Relaxed surfaces of CoNi3O4 (R-3m)

Miller indices refer to the conventional cell with roughly a = 3.0 Å, c = 29.1 Å. A slab's termination, or an adsorbate's site, needn't be the most stable one. Unless it was free, the lattice is the bulk crystal's, which may come from another functional.

A (01-18) slab with OH added as an adsorbate (Co8HNi24O33, net moment 9 μB), relaxed in r2SCAN+U with the first 16 atoms held:
66
Lattice="5.9497 0 0 0 11.8695 0 0 0 20.357" pbc="T T F"
Ni 1.485 1.442 5.812
Ni 4.458 1.444 5.815
O 2.969 2.928 5.761
O 5.944 2.926 5.763
Co 1.485 4.439 5.77
Co 4.46 4.438 5.767
O 2.971 5.93 5.777
O 5.945 5.927 5.774
Ni 1.482 7.409 5.824
Ni 4.459 7.409 5.823
O 2.97 8.878 5.809
O 5.944 8.88 5.806
Ni 1.485 10.357 5.831
Ni 4.459 10.356 5.831
O 2.97 11.831 5.802
O 5.945 11.831 5.8
O 1.477 1.414 7.87
O 4.463 1.414 7.87
Co 2.968 2.928 7.865
Co 5.946 2.93 7.864
O 1.483 4.432 7.891
O 4.457 4.43 7.891
Ni 2.971 5.9 7.869
Ni 5.945 5.899 7.868
O 1.484 7.378 7.876
O 4.458 7.377 7.876
Ni 2.972 8.86 7.878
Ni 5.945 8.858 7.877
O 1.477 10.337 7.886
O 4.464 10.338 7.888
Ni 2.97 11.814 7.872
Ni 5.946 11.814 7.886
Co 1.475 1.419 9.999
Co 4.46 1.422 9.986
O 2.963 2.939 9.986
O 5.947 2.938 9.989
Ni 1.482 4.414 9.982
Ni 4.456 4.413 9.981
O 2.971 5.895 9.97
O 5.945 5.894 9.971
Ni 1.484 7.368 9.975
Ni 4.46 7.368 9.975
O 2.975 8.847 9.968
O 5.946 8.842 9.969
Ni 1.481 10.326 9.981
Ni 4.465 10.329 9.985
O 2.968 11.797 9.955
O 5.948 11.791 10.065
Ni 2.968 2.921 12.034
Ni 5.936 2.924 12.042
Ni 2.971 5.876 12.028
Ni 5.946 5.876 12.027
O 1.488 7.354 12.044
O 4.458 7.358 12.046
Ni 0.003 8.823 12.031
Ni 2.975 8.821 12.021
O 1.491 10.298 12.024
O 4.475 10.314 12.041
O 1.474 1.432 12.095
O 4.443 1.442 12.05
O 1.483 4.398 12.057
O 4.455 4.4 12.054
Co 2.973 11.784 12.074
Co 5.935 11.798 12.28
O 5.949 11.818 14.091
H 0.669 0.545 14.446

A (01-18) slab with OH added as an adsorbate (Co8HNi24O33, net moment 5 μB), relaxed in r2SCAN+U with the first 16 atoms held:
66
Lattice="5.9497 0 0 0 11.8695 0 0 0 20.357" pbc="T T F"
Ni 1.485 1.442 5.812
Ni 4.458 1.444 5.815
O 2.969 2.928 5.761
O 5.944 2.926 5.763
Co 1.485 4.439 5.77
Co 4.46 4.438 5.767
O 2.971 5.93 5.777
O 5.945 5.927 5.774
Ni 1.482 7.409 5.824
Ni 4.459 7.409 5.823
O 2.97 8.878 5.809
O 5.944 8.88 5.806
Ni 1.485 10.357 5.831
Ni 4.459 10.356 5.831
O 2.97 11.831 5.802
O 5.945 11.831 5.8
O 1.477 1.415 7.866
O 4.463 1.415 7.866
Co 2.968 2.93 7.866
Co 5.946 2.932 7.865
O 1.483 4.434 7.892
O 4.456 4.431 7.893
Ni 2.971 5.9 7.872
Ni 5.945 5.9 7.871
O 1.485 7.377 7.878
O 4.458 7.377 7.877
Ni 2.972 8.859 7.879
Ni 5.946 8.857 7.879
O 1.476 10.337 7.883
O 4.464 10.337 7.883
Ni 2.969 11.813 7.872
Ni 5.945 11.813 7.877
O 2.967 11.799 9.949
Co 1.477 1.418 9.994
Co 4.455 1.423 9.979
O 2.96 2.941 9.994
O 5.947 2.939 9.987
Ni 1.481 4.414 9.987
Ni 4.457 4.413 9.986
O 2.971 5.895 9.975
O 5.945 5.893 9.978
Ni 1.484 7.37 9.98
Ni 4.462 7.37 9.981
O 2.978 8.847 9.973
O 5.949 8.838 9.971
Ni 1.484 10.329 9.981
Ni 4.465 10.332 9.98
O 5.947 11.787 10.065
O 4.466 1.42 12.029
Ni 2.97 2.921 12.038
Ni 5.935 2.901 12.044
Ni 2.971 5.876 12.033
Ni 5.947 5.878 12.033
O 1.489 7.358 12.048
Ni 2.977 8.823 12.025
Ni 0.008 8.852 12.042
O 1.482 10.321 12.016
O 4.512 10.359 12.017
O 1.416 1.361 12.081
O 1.487 4.382 12.062
O 4.453 4.393 12.057
O 4.456 7.369 12.051
Co 2.981 11.782 12.092
Co 5.94 11.796 12.15
O 5.887 11.722 13.955
H 0.59 0.482 14.283

A (01-18) slab with OH added as an adsorbate (Co8HNi24O33, net moment 9 μB), relaxed in r2SCAN+U with the first 16 atoms held:
66
Lattice="5.9497 0 0 0 11.8695 0 0 0 20.357" pbc="T T F"
Ni 1.485 1.442 5.812
Ni 4.458 1.444 5.815
O 2.969 2.928 5.761
O 5.944 2.926 5.763
Co 1.485 4.439 5.77
Co 4.46 4.438 5.767
O 2.971 5.93 5.777
O 5.945 5.927 5.774
Ni 1.482 7.409 5.824
Ni 4.459 7.409 5.823
O 2.97 8.878 5.809
O 5.944 8.88 5.806
Ni 1.485 10.357 5.831
Ni 4.459 10.356 5.831
O 2.97 11.831 5.802
O 5.945 11.831 5.8
O 1.483 1.42 7.867
O 4.461 1.42 7.866
Co 2.972 2.929 7.865
Co 5.949 2.932 7.864
O 1.485 4.433 7.894
O 4.459 4.432 7.894
Ni 2.971 5.901 7.87
Ni 5.945 5.9 7.87
O 1.482 7.377 7.878
O 4.457 7.378 7.878
Ni 2.969 8.86 7.879
Ni 5.944 8.858 7.878
O 1.481 10.334 7.884
O 4.46 10.335 7.885
Ni 2.97 11.815 7.872
Ni 5.948 11.813 7.882
Co 1.483 1.42 9.996
Co 4.479 1.418 9.981
O 0.006 2.941 9.994
O 2.978 2.936 9.995
Ni 1.487 4.416 9.984
Ni 4.461 4.414 9.984
O 2.971 5.896 9.974
O 5.946 5.896 9.975
Ni 1.48 7.371 9.978
Ni 4.455 7.37 9.977
O 5.941 8.842 9.974
O 2.963 8.85 9.974
Ni 1.471 10.334 9.98
Ni 4.462 10.331 9.983
O 0.003 11.791 10.01
O 2.971 11.801 9.958
O 4.514 1.403 12.049
Ni 0.01 2.927 12.047
Ni 2.98 2.926 12.036
Ni 2.971 5.88 12.031
Ni 5.946 5.88 12.03
O 1.482 7.37 12.049
O 4.453 7.353 12.047
Ni 2.963 8.826 12.025
Ni 5.929 8.83 12.036
O 1.434 10.349 12.031
O 4.433 10.291 12.035
O 1.505 1.442 12.096
O 1.488 4.404 12.058
O 4.458 4.391 12.058
Co 2.98 11.788 12.063
Co 5.935 11.806 12.317
O 5.832 11.732 14.154
H 0.611 0.3 14.606

A (01-18) slab with OH added as an adsorbate (Co8HNi24O33, net moment 7 μB), relaxed in r2SCAN+U with the first 16 atoms held:
66
Lattice="5.9497 0 0 0 11.8695 0 0 0 20.357" pbc="T T F"
Ni 1.485 1.442 5.812
Ni 4.458 1.444 5.815
O 2.969 2.928 5.761
O 5.944 2.926 5.763
Co 1.485 4.439 5.77
Co 4.46 4.438 5.767
O 2.971 5.93 5.777
O 5.945 5.927 5.774
Ni 1.482 7.409 5.824
Ni 4.459 7.409 5.823
O 2.97 8.878 5.809
O 5.944 8.88 5.806
Ni 1.485 10.357 5.831
Ni 4.459 10.356 5.831
O 2.97 11.831 5.802
O 5.945 11.831 5.8
O 1.472 1.408 7.871
O 4.469 1.408 7.871
Co 2.968 2.93 7.864
Co 5.946 2.933 7.867
O 1.482 4.432 7.888
O 4.457 4.43 7.889
Ni 2.971 5.9 7.871
Ni 5.945 5.9 7.869
O 1.484 7.379 7.875
O 4.458 7.379 7.875
Ni 2.971 8.859 7.879
Ni 5.946 8.856 7.881
O 1.47 10.342 7.889
O 4.471 10.343 7.888
Ni 2.97 11.812 7.873
Ni 5.946 11.811 7.869
O 2.968 11.796 9.944
Co 1.488 1.429 9.996
Co 4.447 1.431 9.989
O 2.962 2.949 9.976
O 5.946 2.934 9.987
Ni 1.48 4.416 9.985
Ni 4.458 4.415 9.984
O 2.971 5.895 9.969
O 5.946 5.894 9.968
Ni 1.484 7.367 9.979
Ni 4.462 7.367 9.979
O 0.001 8.844 9.972
O 2.974 8.841 9.961
Ni 1.491 10.322 9.994
Ni 4.458 10.323 9.987
O 5.949 11.788 10.152
O 4.427 1.453 12.039
Ni 2.968 2.928 12.039
Ni 5.936 2.903 12.048
Ni 2.971 5.872 12.029
Ni 5.947 5.873 12.029
O 1.486 7.349 12.045
O 4.463 7.352 12.045
Ni 0.003 8.839 12.039
Ni 2.979 8.809 12.029
O 1.516 10.29 12.042
O 4.464 10.303 12.024
O 1.473 1.41 12.071
O 1.48 4.392 12.055
O 4.457 4.399 12.051
Co 2.991 11.781 12.08
Co 5.949 11.803 12.159
O 5.886 11.787 13.935
H 0.828 0.088 14.267

A (01-18) slab with OH added as an adsorbate (Co8HNi24O33, net moment 9 μB), relaxed in r2SCAN+U with the first 16 atoms held:
66
Lattice="5.9497 0 0 0 11.8695 0 0 0 20.357" pbc="T T F"
Ni 1.485 1.442 5.812
Ni 4.458 1.444 5.815
O 2.969 2.928 5.761
O 5.944 2.926 5.763
Co 1.485 4.439 5.77
Co 4.46 4.438 5.767
O 2.971 5.93 5.777
O 5.945 5.927 5.774
Ni 1.482 7.409 5.824
Ni 4.459 7.409 5.823
O 2.97 8.878 5.809
O 5.944 8.88 5.806
Ni 1.485 10.357 5.831
Ni 4.459 10.356 5.831
O 2.97 11.831 5.802
O 5.945 11.831 5.8
O 1.477 1.414 7.87
O 4.463 1.414 7.87
Co 2.969 2.928 7.865
Co 5.946 2.931 7.866
O 1.483 4.431 7.892
O 4.457 4.43 7.892
Ni 2.971 5.9 7.869
Ni 5.945 5.899 7.869
O 1.483 7.377 7.876
O 4.458 7.377 7.875
Ni 2.971 8.86 7.878
Ni 5.945 8.857 7.877
O 1.476 10.338 7.885
O 4.465 10.339 7.886
Ni 2.969 11.812 7.873
Ni 5.946 11.813 7.884
Co 1.476 1.42 9.997
Co 4.46 1.422 9.986
O 2.965 2.936 9.987
O 5.946 2.939 9.992
Ni 1.482 4.415 9.984
Ni 4.457 4.414 9.983
O 2.971 5.894 9.97
O 5.945 5.895 9.971
Ni 1.483 7.369 9.975
Ni 4.459 7.369 9.976
O 2.974 8.845 9.964
O 5.945 8.843 9.967
Ni 1.48 10.326 9.982
Ni 4.462 10.329 9.983
O 2.968 11.787 9.957
O 5.947 11.797 10.072
Ni 2.968 2.927 12.039
Ni 5.94 2.922 12.048
Ni 2.97 5.88 12.028
Ni 5.945 5.88 12.027
O 1.487 7.357 12.043
O 4.457 7.362 12.045
Ni 0.001 8.83 12.029
Ni 2.973 8.831 12.018
O 1.488 10.303 12.021
O 4.468 10.322 12.032
O 1.475 1.436 12.097
O 4.449 1.438 12.06
O 1.483 4.4 12.057
O 4.455 4.401 12.055
Co 2.967 11.813 12.074
Co 5.93 11.79 12.291
O 5.948 11.759 14.103
H 0.753 0.332 14.507

A (01-18) slab with OH added as an adsorbate (Co8HNi24O33, net moment 7 μB), relaxed in r2SCAN+U with the first 16 atoms held:
66
Lattice="5.9497 0 0 0 11.8695 0 0 0 20.357" pbc="T T F"
Ni 1.485 1.442 5.812
Ni 4.458 1.444 5.815
O 2.969 2.928 5.761
O 5.944 2.926 5.763
Co 1.485 4.439 5.77
Co 4.46 4.438 5.767
O 2.971 5.93 5.777
O 5.945 5.927 5.774
Ni 1.482 7.409 5.824
Ni 4.459 7.409 5.823
O 2.97 8.878 5.809
O 5.944 8.88 5.806
Ni 1.485 10.357 5.831
Ni 4.459 10.356 5.831
O 2.97 11.831 5.802
O 5.945 11.831 5.8
O 1.472 1.409 7.872
O 4.468 1.408 7.871
Co 2.969 2.931 7.866
Co 5.946 2.933 7.868
O 1.483 4.432 7.889
O 4.457 4.43 7.889
Ni 2.971 5.9 7.871
Ni 5.945 5.9 7.87
O 1.484 7.378 7.875
O 4.458 7.378 7.875
Ni 2.971 8.858 7.88
Ni 5.946 8.854 7.881
O 1.47 10.342 7.888
O 4.471 10.342 7.888
Ni 2.969 11.813 7.874
Ni 5.946 11.81 7.868
O 2.967 11.798 9.946
Co 1.491 1.429 10.001
Co 4.448 1.432 9.984
O 0 2.934 9.988
O 2.965 2.948 9.978
Ni 1.481 4.416 9.986
Ni 4.459 4.415 9.985
O 2.971 5.895 9.97
O 5.945 5.894 9.969
Ni 1.483 7.367 9.981
Ni 4.461 7.367 9.981
O 2.972 8.841 9.961
O 5.948 8.844 9.972
Ni 1.489 10.322 9.99
Ni 4.457 10.323 9.99
O 5.949 11.791 10.149
O 4.442 1.439 12.032
Ni 2.971 2.926 12.041
Ni 5.939 2.903 12.047
Ni 2.97 5.873 12.03
Ni 5.946 5.874 12.03
O 1.484 7.352 12.046
O 4.46 7.35 12.046
Ni 2.974 8.812 12.03
Ni 5.947 8.842 12.042
O 1.502 10.299 12.031
O 4.452 10.299 12.03
O 1.488 1.419 12.086
O 1.481 4.395 12.056
O 4.458 4.397 12.052
Co 0.004 11.804 12.147
Co 2.988 11.779 12.087
O 5.93 11.804 13.922
H 0.823 0.305 14.216

A (01-18) slab with OH added as an adsorbate (Co8HNi24O33, net moment 9 μB), relaxed in r2SCAN+U with the first 16 atoms held:
66
Lattice="5.9497 0 0 0 11.8695 0 0 0 20.357" pbc="T T F"
Ni 1.485 1.442 5.812
Ni 4.458 1.444 5.815
O 2.969 2.928 5.761
O 5.944 2.926 5.763
Co 1.485 4.439 5.77
Co 4.46 4.438 5.767
O 2.971 5.93 5.777
O 5.945 5.927 5.774
Ni 1.482 7.409 5.824
Ni 4.459 7.409 5.823
O 2.97 8.878 5.809
O 5.944 8.88 5.806
Ni 1.485 10.357 5.831
Ni 4.459 10.356 5.831
O 2.97 11.831 5.802
O 5.945 11.831 5.8
O 1.477 1.413 7.87
O 4.464 1.413 7.87
Co 2.969 2.928 7.864
Co 5.946 2.931 7.864
O 1.482 4.432 7.89
O 4.457 4.431 7.89
Ni 2.971 5.9 7.868
Ni 5.945 5.9 7.868
O 1.484 7.378 7.875
O 4.458 7.378 7.875
Ni 2.972 8.86 7.878
Ni 5.945 8.857 7.877
O 1.476 10.338 7.886
O 4.466 10.339 7.888
Ni 2.97 11.814 7.873
Ni 5.946 11.814 7.884
Co 1.478 1.421 10
Co 4.458 1.423 9.99
O 2.964 2.941 9.982
O 5.946 2.937 9.986
Ni 1.481 4.415 9.981
Ni 4.456 4.414 9.98
O 2.97 5.895 9.968
O 5.945 5.894 9.968
Ni 1.484 7.368 9.974
Ni 4.459 7.367 9.975
O 2.975 8.845 9.965
O 5.945 8.842 9.968
Ni 1.482 10.325 9.982
Ni 4.464 10.328 9.985
O 2.969 11.796 9.955
O 0 11.79 10.078
Ni 2.966 2.92 12.032
Ni 5.936 2.922 12.038
Ni 2.97 5.875 12.026
Ni 5.945 5.875 12.025
O 1.487 7.353 12.042
O 4.458 7.356 12.044
Ni 0.002 8.823 12.03
Ni 2.974 8.821 12.021
O 1.491 10.295 12.024
O 4.472 10.31 12.039
O 1.474 1.433 12.091
O 4.443 1.442 12.052
O 1.481 4.397 12.054
O 4.454 4.399 12.051
Co 2.97 11.785 12.078
Co 5.934 11.795 12.278
O 5.934 11.797 14.088
H 0.578 0.589 14.459

A (01-18) slab with O added as an adsorbate (Co8Ni24O33, net moment 6 μB), relaxed in r2SCAN+U with the first 16 atoms held:
65
Lattice="5.9497 0 0 0 11.8695 0 0 0 20.357" pbc="T T F"
Ni 1.485 1.442 5.812
Ni 4.458 1.444 5.815
O 2.969 2.928 5.761
O 5.944 2.926 5.763
Co 1.485 4.439 5.77
Co 4.46 4.438 5.767
O 2.971 5.93 5.777
O 5.945 5.927 5.774
Ni 1.482 7.409 5.824
Ni 4.459 7.409 5.823
O 2.97 8.878 5.809
O 5.944 8.88 5.806
Ni 1.485 10.357 5.831
Ni 4.459 10.356 5.831
O 2.97 11.831 5.802
O 5.945 11.831 5.8
O 1.478 1.415 7.865
O 4.463 1.415 7.868
Co 2.973 2.93 7.865
Co 5.946 2.933 7.865
O 1.485 4.432 7.893
O 4.458 4.433 7.892
Ni 2.971 5.901 7.871
Ni 5.945 5.9 7.87
O 1.482 7.377 7.877
O 4.456 7.378 7.878
Ni 2.968 8.86 7.88
Ni 5.944 8.857 7.88
O 1.476 10.337 7.886
O 4.464 10.337 7.884
Ni 2.971 11.812 7.872
Ni 5.946 11.813 7.878
Co 1.49 1.423 9.977
Co 4.467 1.42 9.989
O 0 2.941 9.986
O 2.983 2.942 9.993
Ni 1.486 4.413 9.984
Ni 4.463 4.413 9.985
O 2.97 5.895 9.974
O 5.946 5.894 9.977
Ni 1.478 7.369 9.98
Ni 4.456 7.368 9.978
O 2.957 8.846 9.974
O 5.94 8.839 9.971
Ni 1.474 10.332 9.985
Ni 4.455 10.328 9.983
O 2.972 11.796 9.951
O 5.945 11.786 10.068
O 1.493 1.424 12.027
Ni 0.009 2.902 12.046
Ni 2.973 2.924 12.04
Ni 2.971 5.873 12.032
Ni 5.946 5.874 12.032
O 4.454 7.348 12.047
Ni 2.969 8.813 12.025
Ni 5.928 8.847 12.038
O 4.433 10.293 12.017
O 1.405 10.368 12.035
O 4.535 1.368 12.058
O 1.492 4.394 12.056
O 4.457 4.38 12.059
O 1.485 7.37 12.051
Co 2.979 11.787 12.093
Co 0.013 11.817 12.165
O 0.02 11.779 13.869

A (01-18) slab with O added as an adsorbate (Co8Ni24O33, net moment 8 μB), relaxed in r2SCAN+U with the first 16 atoms held:
65
Lattice="5.9497 0 0 0 11.8695 0 0 0 20.357" pbc="T T F"
Ni 1.485 1.442 5.812
Ni 4.458 1.444 5.815
O 2.969 2.928 5.761
O 5.944 2.926 5.763
Co 1.485 4.439 5.77
Co 4.46 4.438 5.767
O 2.971 5.93 5.777
O 5.945 5.927 5.774
Ni 1.482 7.409 5.824
Ni 4.459 7.409 5.823
O 2.97 8.878 5.809
O 5.944 8.88 5.806
Ni 1.485 10.357 5.831
Ni 4.459 10.356 5.831
O 2.97 11.831 5.802
O 5.945 11.831 5.8
O 1.483 1.414 7.867
O 4.458 1.415 7.887
Co 2.971 2.925 7.868
Co 5.945 2.925 7.868
O 1.483 4.425 7.891
O 4.458 4.424 7.889
Ni 2.97 5.899 7.861
Ni 5.946 5.899 7.86
O 1.483 7.377 7.869
O 4.459 7.374 7.865
Ni 2.972 8.861 7.873
Ni 5.944 8.861 7.873
O 1.483 10.343 7.888
O 4.458 10.344 7.895
Ni 2.971 11.814 7.887
Ni 5.945 11.814 7.887
O 2.984 8.835 9.947
O 5.933 8.835 9.948
Co 1.483 1.416 9.983
Co 4.458 1.427 10.038
O 0.006 2.935 10.008
O 2.96 2.936 10.008
Ni 1.483 4.42 9.982
Ni 4.458 4.424 9.964
O 2.973 5.894 9.952
O 5.943 5.894 9.952
Ni 1.483 7.367 9.955
Ni 4.458 7.365 9.958
Ni 1.484 10.308 9.997
Ni 4.459 10.321 9.996
O 0.012 11.8 10.033
O 2.956 11.799 10.034
O 4.457 4.458 12.048
Ni 0.002 5.91 12.015
Ni 2.966 5.91 12.015
O 1.484 7.334 12.021
O 4.458 7.351 12.038
Ni 0.005 8.788 12.014
Ni 2.964 8.788 12.013
O 1.484 10.157 12.013
O 4.457 1.475 12.137
O 1.48 1.797 12.117
Ni 3.026 3.031 12.076
Ni 5.887 3.033 12.076
O 1.483 4.473 12.052
O 4.459 10.264 12.08
Co 3.025 11.718 12.189
Co 5.89 11.723 12.184
O 1.482 0.699 13.11

A (01-18) slab with O added as an adsorbate (Co8Ni24O33, net moment 10 μB), relaxed in r2SCAN+U with the first 16 atoms held:
65
Lattice="5.9497 0 0 0 11.8695 0 0 0 20.357" pbc="T T F"
Ni 1.485 1.442 5.812
Ni 4.458 1.444 5.815
O 2.969 2.928 5.761
O 5.944 2.926 5.763
Co 1.485 4.439 5.77
Co 4.46 4.438 5.767
O 2.971 5.93 5.777
O 5.945 5.927 5.774
Ni 1.482 7.409 5.824
Ni 4.459 7.409 5.823
O 2.97 8.878 5.809
O 5.944 8.88 5.806
Ni 1.485 10.357 5.831
Ni 4.459 10.356 5.831
O 2.97 11.831 5.802
O 5.945 11.831 5.8
O 1.483 1.422 7.866
O 4.457 1.422 7.867
Co 2.97 2.927 7.868
Co 5.945 2.929 7.864
O 1.484 4.432 7.896
O 4.457 4.431 7.896
Ni 2.971 5.9 7.87
Ni 5.945 5.899 7.871
O 1.483 7.376 7.88
O 4.458 7.376 7.88
Ni 2.971 8.861 7.881
Ni 5.945 8.859 7.878
O 1.484 10.33 7.884
O 4.457 10.331 7.884
Ni 2.97 11.814 7.872
Ni 5.946 11.813 7.878
Co 1.465 1.409 9.99
Co 4.476 1.409 9.99
O 2.971 2.927 10.003
O 5.946 2.94 9.996
Ni 1.485 4.41 9.985
Ni 4.456 4.41 9.985
O 2.971 5.894 9.976
O 5.945 5.894 9.978
Ni 1.484 7.37 9.978
Ni 4.457 7.37 9.978
O 5.945 8.841 9.975
O 2.97 8.854 9.984
Ni 1.469 10.338 9.983
Ni 4.472 10.338 9.983
O 2.97 11.797 9.964
O 5.945 11.788 9.976
Ni 2.97 2.916 12.043
Ni 5.945 2.925 12.047
Ni 2.971 5.876 12.031
Ni 5.945 5.877 12.03
O 1.487 7.362 12.049
O 4.454 7.362 12.049
Ni 2.971 8.827 12.028
Ni 5.945 8.828 12.029
O 1.464 10.325 12.042
O 4.477 10.325 12.043
O 1.461 1.411 12.074
O 4.481 1.41 12.074
O 1.487 4.392 12.059
O 4.454 4.391 12.059
Co 2.971 11.79 12.067
Co 5.945 11.814 12.401
O 5.945 11.762 14.105

A (01-18) slab with O added as an adsorbate (Co8Ni24O33, net moment 10 μB), relaxed in r2SCAN+U with the first 16 atoms held:
65
Lattice="5.9497 0 0 0 11.8695 0 0 0 20.357" pbc="T T F"
Ni 1.485 1.442 5.812
Ni 4.458 1.444 5.815
O 2.969 2.928 5.761
O 5.944 2.926 5.763
Co 1.485 4.439 5.77
Co 4.46 4.438 5.767
O 2.971 5.93 5.777
O 5.945 5.927 5.774
Ni 1.482 7.409 5.824
Ni 4.459 7.409 5.823
O 2.97 8.878 5.809
O 5.944 8.88 5.806
Ni 1.485 10.357 5.831
Ni 4.459 10.356 5.831
O 2.97 11.831 5.802
O 5.945 11.831 5.8
O 1.488 1.421 7.861
O 4.452 1.421 7.862
Co 2.97 2.931 7.868
Co 5.946 2.933 7.868
O 1.482 4.431 7.897
O 4.459 4.43 7.897
Ni 2.971 5.9 7.874
Ni 5.945 5.899 7.873
O 1.48 7.377 7.878
O 4.461 7.377 7.878
Ni 2.971 8.856 7.879
Ni 5.945 8.858 7.878
O 1.489 10.335 7.882
O 4.451 10.335 7.882
Ni 2.97 11.814 7.867
Ni 5.946 11.816 7.873
O 5.946 11.801 9.943
Co 1.462 1.408 9.99
Co 4.482 1.411 9.989
O 2.97 2.923 9.988
O 5.947 2.94 10.009
Ni 1.484 4.411 9.99
Ni 4.458 4.411 9.989
O 2.971 5.894 9.98
O 5.945 5.895 9.974
Ni 1.482 7.37 9.98
Ni 4.458 7.37 9.98
O 2.971 8.845 9.959
O 5.944 8.852 9.987
Ni 1.466 10.332 9.977
Ni 4.474 10.333 9.977
O 2.971 11.795 9.985
Ni 2.973 2.932 12.049
Ni 2.97 5.881 12.036
Ni 5.945 5.881 12.036
O 1.473 7.367 12.044
O 4.467 7.369 12.044
Ni 2.968 8.822 12.024
Ni 5.944 8.855 12.038
O 1.554 10.334 12.015
O 4.375 10.342 12.017
Co 2.969 11.81 12.027
O 1.568 1.404 12.064
O 4.384 1.411 12.059
Ni 5.945 2.908 12.057
O 1.476 4.393 12.057
O 4.465 4.395 12.056
Co 5.945 11.798 12.563
O 5.944 11.768 14.226

A (01-18) slab with O added as an adsorbate (Co8Ni24O33, net moment 8 μB), relaxed in r2SCAN+U with the first 16 atoms held:
65
Lattice="5.9497 0 0 0 11.8695 0 0 0 20.357" pbc="T T F"
Ni 1.485 1.442 5.812
Ni 4.458 1.444 5.815
O 2.969 2.928 5.761
O 5.944 2.926 5.763
Co 1.485 4.439 5.77
Co 4.46 4.438 5.767
O 2.971 5.93 5.777
O 5.945 5.927 5.774
Ni 1.482 7.409 5.824
Ni 4.459 7.409 5.823
O 2.97 8.878 5.809
O 5.944 8.88 5.806
Ni 1.485 10.357 5.831
Ni 4.459 10.356 5.831
O 2.97 11.831 5.802
O 5.945 11.831 5.8
O 1.473 1.408 7.871
O 4.468 1.408 7.872
Co 2.97 2.93 7.865
Co 5.946 2.934 7.865
O 1.484 4.432 7.888
O 4.457 4.432 7.887
Ni 2.971 5.901 7.869
Ni 5.945 5.9 7.868
O 1.484 7.378 7.874
O 4.457 7.378 7.874
Ni 2.971 8.86 7.879
Ni 5.945 8.856 7.879
O 1.47 10.343 7.888
O 4.471 10.343 7.888
Ni 2.971 11.812 7.874
Ni 5.946 11.811 7.875
O 2.97 11.795 9.948
Co 1.487 1.428 9.989
Co 4.455 1.428 9.989
O 2.971 2.948 9.978
O 5.946 2.942 9.98
Ni 1.483 4.416 9.982
Ni 4.459 4.416 9.982
O 2.971 5.895 9.968
O 5.945 5.894 9.969
Ni 1.482 7.367 9.977
Ni 4.458 7.367 9.977
O 2.97 8.842 9.962
O 5.945 8.838 9.967
Ni 1.482 10.323 9.99
Ni 4.459 10.323 9.99
O 5.945 11.784 10.164
O 1.484 1.436 12.039
O 4.461 1.434 12.039
Ni 2.971 2.926 12.039
Ni 5.946 2.911 12.04
Ni 2.971 5.872 12.028
Ni 5.945 5.873 12.029
O 1.484 7.351 12.044
O 4.456 7.351 12.044
Ni 2.97 8.81 12.029
Ni 5.944 8.832 12.031
O 1.484 10.295 12.026
O 4.452 10.293 12.025
O 1.485 4.396 12.053
O 4.457 4.395 12.052
Co 2.971 11.786 12.081
Co 5.946 11.807 12.217
O 5.946 11.783 13.81

A (01-18) slab with O2H added as an adsorbate (Co8HNi24O34, net moment 9 μB), relaxed in r2SCAN+U with the first 16 atoms held:
67
Lattice="5.9497 0 0 0 11.8695 0 0 0 20.357" pbc="T T F"
Ni 1.485 1.442 5.812
Ni 4.458 1.444 5.815
O 2.969 2.928 5.761
O 5.944 2.926 5.763
Co 1.485 4.439 5.77
Co 4.46 4.438 5.767
O 2.971 5.93 5.777
O 5.945 5.927 5.774
Ni 1.482 7.409 5.824
Ni 4.459 7.409 5.823
O 2.97 8.878 5.809
O 5.944 8.88 5.806
Ni 1.485 10.357 5.831
Ni 4.459 10.356 5.831
O 2.97 11.831 5.802
O 5.945 11.831 5.8
O 1.485 1.416 7.87
O 4.455 1.414 7.869
Co 2.967 2.927 7.865
Co 5.947 2.926 7.864
O 1.482 4.432 7.891
O 4.457 4.429 7.892
Ni 2.971 5.899 7.868
Ni 5.944 5.898 7.867
O 1.482 7.375 7.875
O 4.459 7.377 7.877
Ni 2.97 8.859 7.878
Ni 5.948 8.861 7.877
O 1.487 10.334 7.888
O 4.456 10.337 7.884
Ni -0.001 11.813 7.879
Ni 2.968 11.813 7.884
Co 1.485 1.411 10.012
Co 4.456 1.415 9.979
O 0.001 2.936 9.988
O 2.96 2.939 9.988
Ni 1.481 4.413 9.979
Ni 4.456 4.41 9.98
O 2.97 5.893 9.972
O 5.944 5.893 9.969
Ni 1.484 7.367 9.972
Ni 4.459 7.367 9.972
O 0.006 8.844 9.971
O 2.966 8.839 9.966
Ni 1.489 10.336 9.997
Ni 4.462 10.328 9.974
O 0.009 11.79 9.982
O 2.968 11.794 10.035
O 4.433 1.465 12.026
Ni 2.962 2.925 12.041
Ni 5.941 2.92 12.029
Ni 2.97 5.874 12.024
Ni 5.943 5.875 12.024
O 4.462 7.347 12.043
O 1.478 7.362 12.049
Ni 2.978 8.814 12.023
Ni 5.947 8.823 12.017
O 4.452 10.26 11.993
O 1.491 1.412 12.122
O 1.475 4.396 12.059
O 4.458 4.398 12.055
O 1.531 10.346 12.069
Co 5.914 11.793 12.194
Co 3.002 11.788 12.261
O 3.461 11.845 14.096
O 4.89 11.704 14.247
H 5.081 0.58 14.832
